Relaxed structures: Im-3m Li(100) on P42/n Zr3Si(100)

10 cells of Li(100) on 2 of Zr3Si(100), with [013] along [001]; the film is strained by +0.1% and −1.1% in the plane and +0.9% along its normal. The learned potential PET-MAD placed the film on the substrate, for up to three pairs of terminations. DFT then relaxed up to 6 Å on each side of the interface, with the rest of the substrate held and the rest of the film rigid, and the same atoms of each slab alone.

The interface (Li70Si24Zr72), relaxed in r2SCAN+rVV10:
166
Lattice="10.8646 0 0 0 11.0004 0 0 0 40.32" pbc="T T F"
Zr 2.4 10.097 6.665
Zr 7.832 10.097 6.665
Zr 5.394 0.808 6.893
Zr 10.826 0.808 6.893
Zr 1.536 5.706 7.243
Zr 6.968 5.706 7.243
Zr 5.366 8.562 7.541
Zr 10.798 8.562 7.541
Si 4.307 5.932 7.762
Si 9.739 5.932 7.762
Zr 2.662 2.015 7.908
Zr 8.095 2.015 7.908
Zr 0.022 3.537 8.643
Zr 5.454 3.537 8.643
Si 3.898 10.559 8.815
Si 9.33 10.559 8.815
Zr 2.721 7.914 8.977
Zr 8.153 7.914 8.977
Zr 1.23 10.694 9.541
Zr 6.663 10.694 9.541
Zr 2.831 4.629 9.874
Zr 8.263 4.629 9.874
Zr 0.221 6.679 10.096
Zr 5.654 6.679 10.096
Si 1.56 2.27 10.574
Si 6.993 2.27 10.574
Zr 4.223 1.529 10.724
Zr 9.655 1.529 10.724
Zr 4.215 9.472 11.361
Zr 9.647 9.472 11.361
Si 1.568 8.735 11.51
Si 7 8.735 11.51
Zr 0.181 4.31 11.951
Zr 5.613 4.31 11.951
Zr 2.897 6.405 12.236
Zr 8.329 6.405 12.236
Zr 1.207 0.303 12.566
Zr 6.639 0.303 12.566
Zr 2.768 3.122 13.019
Zr 8.2 3.122 13.019
Si 3.87 0.465 13.303
Si 9.302 0.465 13.303
Zr 0.052 7.474 13.424
Zr 5.484 7.474 13.424
Zr 2.664 9.027 14.168
Zr 8.097 9.027 14.168
Si 4.279 5.035 14.289
Si 9.711 5.035 14.289
Zr 5.38 2.378 14.573
Zr 10.813 2.378 14.573
Zr 1.509 5.197 15.026
Zr 6.942 5.197 15.026
Zr 5.252 10.095 15.356
Zr 10.684 10.095 15.356
Zr 2.535 1.19 15.641
Zr 7.968 1.19 15.641
Si 1.154 7.757 16.081
Si 6.586 7.757 16.081
Zr 3.923 7.02 16.243
Zr 9.355 7.02 16.243
Zr 3.923 3.98 16.849
Zr 9.355 3.98 16.849
Si 1.154 3.243 17.011
Si 6.586 3.243 17.011
Zr 2.542 9.827 17.459
Zr 7.961 9.814 17.455
Zr 5.246 0.911 17.722
Zr 10.672 0.911 17.727
Zr 1.508 5.806 18.082
Zr 6.941 5.803 18.079
Zr 5.379 8.626 18.519
Zr 10.822 8.619 18.52
Si 4.278 5.951 18.785
Si 9.711 5.955 18.793
Zr 2.673 2.006 18.943
Zr 8.081 1.98 18.928
Zr 0.016 3.501 19.66
Zr 5.46 3.486 19.689
Si 9.322 10.535 19.784
Si 3.9 10.57 19.801
Zr 2.799 7.905 20.033
Zr 8.225 7.883 20.048
Zr 1.232 10.702 20.533
Zr 6.66 10.659 20.552
Zr 8.213 4.549 20.718
Zr 2.813 4.612 20.757
Zr 5.667 6.644 21.023
Zr 0.248 6.708 21.03
Si 1.508 2.239 21.596
Zr 9.595 1.477 21.679
Si 6.921 2.175 21.656
Zr 4.143 1.486 21.765
Zr 4.249 9.404 22.215
Zr 9.66 9.396 22.227
Si 1.563 8.8 22.509
Li 10.759 4.141 22.564
Si 6.98 8.726 22.553
Li 5.509 4.135 22.774
Li 8.462 6.52 23.01
Li 3.004 6.755 23.029
Li 7.246 0.16 23.32
Li 1.153 0.414 23.393
Li 2.308 3.767 23.557
Li 8.171 3.269 23.667
Li 5.703 7.08 24.058
Li 0.605 6.289 24.218
Li 5.881 1.877 24.648
Li 0.369 8.798 24.719
Li 2.788 9.89 24.782
Li 9.545 0.305 24.945
Li 5.665 9.666 24.897
Li 3.181 1.841 25.044
Li 8.299 8.37 25.033
Li 4.2 5.019 25.082
Li 10.677 3.157 25.165
Li 7.234 4.974 25.446
Li 3.099 7.649 26.423
Li 9.701 5.926 26.585
Li 8.291 2.365 26.738
Li 1.912 4.552 26.728
Li 0.97 1.039 26.789
Li 4.266 0.148 26.97
Li 5.206 3.406 27.018
Li 6.156 7.045 26.96
Li 7.455 10.326 26.973
Li 10.55 9.103 27.142
Li 9.555 0.224 28.597
Li 6.296 1.324 28.597
Li 3.036 2.424 28.597
Li 10.642 3.524 28.597
Li 7.382 4.624 28.597
Li 4.123 5.724 28.597
Li 0.863 6.824 28.597
Li 8.469 7.924 28.597
Li 5.209 9.024 28.597
Li 1.95 10.124 28.597
Li 4.121 0.22 30.297
Li 0.862 1.32 30.297
Li 8.467 2.42 30.297
Li 5.208 3.52 30.297
Li 1.948 4.62 30.297
Li 9.553 5.72 30.297
Li 6.294 6.82 30.297
Li 3.035 7.92 30.297
Li 10.64 9.02 30.297
Li 7.38 10.12 30.297
Li 9.553 0.213 31.992
Li 6.294 1.313 31.992
Li 3.035 2.413 31.992
Li 10.64 3.513 31.992
Li 7.38 4.613 31.992
Li 4.121 5.713 31.992
Li 0.862 6.814 31.992
Li 8.467 7.913 31.992
Li 5.207 9.014 31.992
Li 1.948 10.114 31.992
Li 4.118 0.211 33.856
Li 0.859 1.311 33.856
Li 8.464 2.411 33.856
Li 5.205 3.511 33.856
Li 1.945 4.611 33.856
Li 9.551 5.711 33.856
Li 6.291 6.811 33.856
Li 3.032 7.911 33.856
Li 10.637 9.011 33.856
Li 7.378 10.111 33.856

The strained slab of Im-3m Li(100) alone (Li70), relaxed in r2SCAN+rVV10:
70
Lattice="10.8646 0 0 0 11.0004 0 0 0 24" pbc="T T F"
Li 4.141 0.23 6.738
Li 0.882 1.33 6.738
Li 8.487 2.43 6.738
Li 5.228 3.53 6.738
Li 1.969 4.63 6.738
Li 9.574 5.73 6.738
Li 6.314 6.83 6.738
Li 3.055 7.93 6.738
Li 10.66 9.03 6.738
Li 7.401 10.13 6.738
Li 9.574 0.23 8.604
Li 6.314 1.33 8.604
Li 3.055 2.43 8.604
Li 10.66 3.53 8.604
Li 7.401 4.63 8.604
Li 4.141 5.73 8.604
Li 0.882 6.831 8.604
Li 8.487 7.931 8.604
Li 5.228 9.031 8.604
Li 1.969 10.131 8.604
Li 4.141 0.227 10.302
Li 0.881 1.327 10.302
Li 8.486 2.427 10.302
Li 5.227 3.527 10.302
Li 1.968 4.627 10.302
Li 9.573 5.727 10.302
Li 6.313 6.827 10.302
Li 3.054 7.927 10.302
Li 10.659 9.027 10.302
Li 7.4 10.127 10.302
Li 9.572 0.224 12.003
Li 6.313 1.324 12.003
Li 3.054 2.424 12.003
Li 10.659 3.524 12.003
Li 7.4 4.624 12.003
Li 4.14 5.724 12.003
Li 0.881 6.824 12.003
Li 8.486 7.924 12.003
Li 5.227 9.024 12.003
Li 1.967 10.124 12.003
Li 4.139 0.22 13.702
Li 0.879 1.32 13.702
Li 8.484 2.42 13.702
Li 5.225 3.52 13.702
Li 1.966 4.62 13.702
Li 9.571 5.72 13.702
Li 6.311 6.82 13.702
Li 3.052 7.92 13.702
Li 10.657 9.02 13.702
Li 7.398 10.12 13.702
Li 9.571 0.213 15.398
Li 6.311 1.313 15.398
Li 3.052 2.413 15.398
Li 10.657 3.513 15.398
Li 7.398 4.613 15.398
Li 4.138 5.713 15.398
Li 0.879 6.813 15.398
Li 8.484 7.913 15.398
Li 5.225 9.014 15.398
Li 1.966 10.114 15.398
Li 4.136 0.211 17.262
Li 0.876 1.311 17.262
Li 8.482 2.411 17.262
Li 5.222 3.511 17.262
Li 1.963 4.611 17.262
Li 9.568 5.711 17.262
Li 6.309 6.811 17.262
Li 3.049 7.911 17.262
Li 10.654 9.011 17.262
Li 7.395 10.111 17.262

The interface (Li70Si24Zr72), relaxed in r2SCAN+rVV10:
166
Lattice="10.8646 0 0 0 11.0004 0 0 0 40.32" pbc="T T F"
Si 1.233 3.294 6.629
Si 6.665 3.294 6.629
Zr 4.049 3.95 6.626
Zr 9.482 3.95 6.626
Zr 2.447 9.944 7.266
Zr 7.879 9.944 7.266
Zr 5.357 0.92 7.453
Zr 10.79 0.92 7.453
Zr 1.502 5.831 7.688
Zr 6.934 5.831 7.688
Zr 5.301 8.582 8.094
Zr 10.733 8.582 8.094
Si 4.262 5.96 8.36
Si 9.694 5.96 8.36
Zr 2.705 1.964 8.529
Zr 8.137 1.964 8.529
Zr 0.068 3.52 9.282
Zr 5.5 3.52 9.282
Si 3.898 10.541 9.411
Si 9.331 10.541 9.411
Zr 2.705 7.916 9.619
Zr 8.138 7.916 9.619
Zr 1.224 10.705 10.117
Zr 6.656 10.705 10.117
Zr 2.87 4.618 10.428
Zr 8.302 4.618 10.428
Zr 0.166 6.68 10.68
Zr 5.598 6.68 10.68
Si 1.586 2.272 11.201
Si 7.018 2.272 11.201
Zr 4.24 1.518 11.348
Zr 9.672 1.518 11.348
Zr 4.226 9.481 11.953
Zr 9.658 9.481 11.953
Si 1.562 8.744 12.115
Si 6.995 8.744 12.115
Zr 0.181 4.31 12.555
Zr 5.613 4.31 12.555
Zr 2.897 6.405 12.84
Zr 8.329 6.405 12.84
Zr 1.207 0.303 13.17
Zr 6.639 0.303 13.17
Zr 2.768 3.122 13.623
Zr 8.2 3.122 13.623
Si 3.87 0.465 13.906
Si 9.302 0.465 13.906
Zr 0.052 7.474 14.028
Zr 5.484 7.474 14.028
Zr 2.664 9.027 14.772
Zr 8.097 9.027 14.772
Si 4.279 5.035 14.893
Si 9.711 5.035 14.893
Zr 5.38 2.378 15.177
Zr 10.813 2.378 15.177
Zr 1.509 5.197 15.63
Zr 6.942 5.197 15.63
Zr 5.252 10.095 15.96
Zr 10.684 10.095 15.96
Zr 2.535 1.19 16.245
Zr 7.968 1.19 16.245
Si 1.154 7.757 16.685
Si 6.586 7.757 16.685
Zr 3.923 7.02 16.847
Zr 9.355 7.02 16.847
Zr 3.916 3.983 17.463
Zr 9.345 3.975 17.456
Si 1.149 3.245 17.615
Si 6.585 3.242 17.616
Zr 2.523 9.814 18.111
Zr 7.959 9.812 18.098
Zr 5.278 0.901 18.347
Zr 10.704 0.895 18.328
Zr 1.486 5.814 18.695
Zr 6.916 5.815 18.693
Zr 5.404 8.624 19.138
Zr 10.833 8.583 19.177
Si 4.245 5.985 19.39
Si 9.665 5.967 19.391
Zr 2.66 2.008 19.547
Zr 8.092 1.984 19.552
Zr 0 3.491 20.273
Zr 5.459 3.516 20.258
Si 9.316 10.532 20.395
Si 3.899 10.55 20.434
Zr 2.783 7.935 20.708
Zr 8.176 7.89 20.726
Zr 1.209 10.736 21.069
Zr 6.627 10.688 21.103
Zr 2.792 4.588 21.348
Zr 8.224 4.577 21.362
Zr 0.313 6.457 21.553
Zr 5.675 6.659 21.568
Si 1.444 2.245 22.238
Si 6.938 2.207 22.193
Zr 9.54 1.423 22.347
Zr 4.12 1.553 22.276
Li 9.972 9.318 22.489
Li 4.342 9.545 22.86
Li 5.534 4.064 23.267
Li 10.763 4.21 23.331
Li 3.308 6.582 23.576
Li 1.391 8.55 23.593
Li 7.45 9.109 23.653
Li 7.617 6.168 23.849
Li 1.612 0.341 23.924
Li 2.597 3.557 24.16
Li 6.677 0.721 24.327
Li 8.031 3.335 24.489
Li 9.799 7.197 24.522
Li 5.493 7.763 24.975
Li 10.015 10.423 25.009
Li 0.28 2.324 25.187
Li 1.437 5.935 25.295
Li 3.867 1.394 25.446
Li 4.715 4.888 25.512
Li 3.021 9.377 25.48
Li 9.988 4.723 26.551
Li 8.895 1.398 26.715
Li 7.093 5.907 26.728
Li 8.037 9.008 26.667
Li 5.296 10.275 26.672
Li 5.998 2.662 26.803
Li 0.454 8.253 26.784
Li 1.47 0.367 26.983
Li 2.517 3.655 27.005
Li 3.608 7.007 27.015
Li 6.948 0.382 28.59
Li 3.689 1.482 28.59
Li 0.429 2.582 28.59
Li 8.035 3.682 28.59
Li 4.775 4.782 28.59
Li 1.516 5.882 28.59
Li 9.121 6.982 28.59
Li 5.862 8.082 28.59
Li 2.602 9.182 28.59
Li 10.207 10.282 28.59
Li 1.514 0.378 30.289
Li 9.12 1.478 30.289
Li 5.86 2.578 30.289
Li 2.601 3.678 30.289
Li 10.206 4.778 30.289
Li 6.947 5.878 30.289
Li 3.687 6.978 30.289
Li 0.428 8.078 30.289
Li 8.033 9.178 30.289
Li 4.774 10.278 30.289
Li 6.946 0.371 31.985
Li 3.687 1.471 31.985
Li 0.428 2.571 31.985
Li 8.033 3.671 31.985
Li 4.774 4.771 31.985
Li 1.514 5.871 31.985
Li 9.119 6.972 31.985
Li 5.86 8.072 31.985
Li 2.601 9.172 31.985
Li 10.206 10.272 31.985
Li 1.511 0.369 33.849
Li 9.117 1.469 33.849
Li 5.857 2.569 33.849
Li 2.598 3.669 33.849
Li 10.203 4.769 33.849
Li 6.944 5.869 33.849
Li 3.684 6.969 33.849
Li 0.425 8.069 33.849
Li 8.03 9.169 33.849
Li 4.771 10.269 33.849

The interface (Li70Si24Zr72), relaxed in r2SCAN+rVV10:
166
Lattice="10.8646 0 0 0 11.0004 0 0 0 40.32" pbc="T T F"
Si 1.326 7.858 6.543
Si 6.758 7.858 6.543
Zr 3.991 7.125 6.646
Zr 9.423 7.125 6.646
Zr 3.989 3.974 7.197
Zr 9.421 3.974 7.197
Si 1.157 3.207 7.265
Si 6.589 3.207 7.265
Zr 2.566 9.917 7.822
Zr 7.999 9.917 7.822
Zr 5.33 0.922 8.128
Zr 10.762 0.922 8.128
Zr 1.454 5.742 8.22
Zr 6.886 5.742 8.22
Zr 5.347 8.62 8.821
Zr 10.779 8.62 8.821
Si 4.228 5.944 9.047
Si 9.66 5.944 9.047
Zr 2.677 1.995 9.177
Zr 8.11 1.995 9.177
Zr 0.023 3.492 9.927
Zr 5.456 3.492 9.927
Si 3.892 10.563 10.077
Si 9.324 10.563 10.077
Zr 2.73 7.892 10.29
Zr 8.162 7.892 10.29
Zr 1.228 10.703 10.772
Zr 6.66 10.703 10.772
Zr 2.864 4.603 11.113
Zr 8.296 4.603 11.113
Zr 0.147 6.674 11.41
Zr 5.579 6.674 11.41
Si 1.562 2.257 11.844
Si 6.995 2.257 11.844
Zr 4.226 1.52 12.005
Zr 9.658 1.52 12.005
Zr 4.226 9.481 12.612
Zr 9.658 9.481 12.612
Si 1.562 8.744 12.774
Si 6.995 8.744 12.774
Zr 0.181 4.31 13.214
Zr 5.613 4.31 13.214
Zr 2.897 6.405 13.499
Zr 8.329 6.405 13.499
Zr 1.207 0.303 13.828
Zr 6.639 0.303 13.828
Zr 2.768 3.122 14.282
Zr 8.2 3.122 14.282
Si 3.87 0.465 14.565
Si 9.302 0.465 14.565
Zr 0.052 7.474 14.687
Zr 5.484 7.474 14.687
Zr 2.664 9.027 15.431
Zr 8.097 9.027 15.431
Si 4.279 5.035 15.552
Si 9.711 5.035 15.552
Zr 5.38 2.378 15.835
Zr 10.813 2.378 15.835
Zr 1.509 5.197 16.289
Zr 6.942 5.197 16.289
Zr 5.252 10.095 16.619
Zr 10.684 10.095 16.619
Zr 2.535 1.19 16.904
Zr 7.968 1.19 16.904
Si 1.145 7.765 17.346
Si 6.572 7.759 17.347
Zr 3.916 7.032 17.485
Zr 9.352 7.026 17.492
Zr 3.938 3.973 18.12
Zr 9.363 3.965 18.118
Si 1.176 3.238 18.284
Si 6.6 3.236 18.283
Zr 7.915 9.806 18.735
Zr 2.508 9.817 18.77
Zr 5.305 0.886 19.004
Zr 10.737 0.891 18.971
Zr 1.482 5.81 19.334
Zr 6.913 5.81 19.33
Zr 10.828 8.604 19.824
Zr 5.384 8.611 19.862
Si 4.234 5.978 20.011
Si 9.67 5.955 20.031
Zr 8.132 1.994 20.237
Zr 2.721 2.018 20.261
Zr 0.015 3.46 20.924
Zr 5.474 3.47 20.938
Si 9.291 10.539 20.992
Si 3.872 10.566 21.105
Zr 2.698 7.949 21.331
Zr 8.162 7.931 21.292
Zr 1.217 10.82 21.67
Zr 6.649 10.755 21.738
Zr 8.145 4.648 21.949
Zr 2.805 4.656 21.942
Zr 0.303 6.366 22.225
Zr 5.662 6.404 22.234
Li 9.468 1.199 22.854
Li 4.17 1.437 23.013
Li 10.087 9.274 23.044
Li 4.174 9.376 23.417
Li 1.48 2.511 23.495
Li 7.272 2.231 24.028
Li 9.966 3.775 23.999
Li 5.273 4.009 24.021
Li 6.853 8.537 23.98
Li 2.909 6.625 24.122
Li 9.082 6.969 24.239
Li 1.219 8.605 24.68
Li 2.384 0.338 25.006
Li 7.443 5.371 25.019
Li 5.862 10.795 25.219
Li 10.436 1.326 25.348
Li 3.076 3.978 25.298
Li 0.582 5.317 25.251
Li 8.887 9.89 25.256
Li 5.021 7.015 25.459
Li 4.598 1.833 26.673
Li 3.652 9.308 26.739
Li 9.06 3.865 26.772
Li 10.117 7.301 26.808
Li 7.917 0.933 26.905
Li 6.986 8.29 26.945
Li 1.339 2.754 27.004
Li 5.632 4.803 27.015
Li 0.374 10.337 27.035
Li 2.544 6.231 27.051
Li 2.502 0.609 28.643
Li 10.108 1.709 28.643
Li 6.848 2.809 28.643
Li 3.589 3.909 28.643
Li 0.33 5.01 28.643
Li 7.935 6.109 28.643
Li 4.675 7.209 28.643
Li 1.416 8.31 28.643
Li 9.021 9.41 28.643
Li 5.762 10.51 28.643
Li 7.933 0.605 30.342
Li 4.674 1.705 30.342
Li 1.415 2.805 30.342
Li 9.02 3.905 30.342
Li 5.76 5.005 30.342
Li 2.501 6.105 30.342
Li 10.106 7.205 30.342
Li 6.847 8.306 30.342
Li 3.587 9.405 30.342
Li 0.328 10.506 30.342
Li 2.501 0.599 32.038
Li 10.106 1.699 32.038
Li 6.847 2.799 32.038
Li 3.587 3.899 32.038
Li 0.328 4.999 32.038
Li 7.933 6.099 32.038
Li 4.674 7.199 32.038
Li 1.414 8.299 32.038
Li 9.02 9.399 32.038
Li 5.76 10.499 32.038
Li 7.93 0.596 33.901
Li 4.671 1.696 33.901
Li 1.412 2.796 33.901
Li 9.017 3.897 33.901
Li 5.758 4.997 33.901
Li 2.498 6.096 33.901
Li 10.103 7.197 33.901
Li 6.844 8.297 33.901
Li 3.584 9.397 33.901
Li 0.325 10.497 33.901
